Relaxed point defects in Pt5Te4 (P21/c)

Each is one defect in a periodic cell, named by the atoms that it adds and removes. Nearby atoms may have rearranged, and its site needn't be the most stable one. Unless it was free, the lattice is the bulk crystal's, which may come from another functional.

One interstitial N atom (NPt40Te32), relaxed in LDA with the lattice free:
73
Lattice="6.8653 9.7085 -0.0492 -0.0088 19.4224 -0.0455 18.1763 19.389 11.2479" pbc="T T T"
Pt 6.86 24.262 -0.072
Pt 2.252 3.175 0.043
Pt 2.267 8.048 0.023
Pt 2.26 12.933 0.047
Pt 2.254 17.765 0.007
Te 5.934 7.928 1.533
Te 5.957 12.763 1.508
Te 5.993 17.598 1.469
Te 5.934 22.489 1.507
Te 3.271 5.018 1.594
Te 3.24 9.895 1.582
Te 3.24 14.783 1.607
Te 3.261 19.59 1.565
Pt 8.033 16.129 1.846
Pt 8.018 11.29 1.905
Pt 8.002 21.023 1.855
Pt 7.994 25.899 1.867
Pt 11.564 28.184 3.507
Pt 11.432 18.597 3.634
Pt 11.421 23.459 3.612
Pt 11.46 33.172 3.6
Te 9.315 22.06 3.945
Te 9.381 12.306 3.998
Te 6.66 15.161 3.962
Te 9.35 17.149 3.953
Te 6.696 20.02 3.995
Te 13.457 20.101 4.027
Te 6.644 24.95 4.016
Te 9.31 26.976 3.955
Pt 10.555 29.832 5.34
Pt 10.294 15.298 5.522
Pt 10.249 20.186 5.503
Pt 10.254 25.081 5.489
Pt 12.596 26.595 5.511
Pt 12.613 31.509 5.515
Pt 12.542 16.973 5.589
Pt 12.451 21.852 5.576
Pt 14.78 23.425 5.601
Pt 14.822 28.258 5.607
Pt 14.794 33.174 5.604
Pt 14.696 18.7 5.807
N 16.051 19.988 6.689
Te 11.563 13.792 7.148
Te 11.677 28.316 7.117
Te 18.332 28.37 7.107
Te 18.372 33.313 7.105
Te 15.736 26.388 7.181
Te 15.735 31.313 7.173
Te 15.7 36.14 7.177
Te 15.385 21.755 7.401
Pt 13.599 15.307 7.526
Pt 13.616 25 7.511
Pt 13.664 29.864 7.488
Pt 13.37 20.226 7.639
Pt 17.044 37.167 9.246
Pt 17.048 22.608 9.29
Pt 17.041 27.444 9.282
Pt 17.021 32.356 9.274
Te 21.81 38.577 9.547
Te 21.765 43.437 9.534
Te 19.113 25.983 9.629
Te 21.795 28.865 9.559
Te 21.799 33.756 9.597
Te 19.1 35.692 9.627
Te 19.094 40.534 9.592
Te 19.049 30.892 9.698
Pt 22.791 30.705 11.124
Pt 22.792 35.577 11.125
Pt 22.784 40.429 11.103
Pt 22.783 45.277 11.087
Pt 18.191 24.214 11.214
Pt 18.172 29.079 11.219
Pt 18.174 38.784 11.196
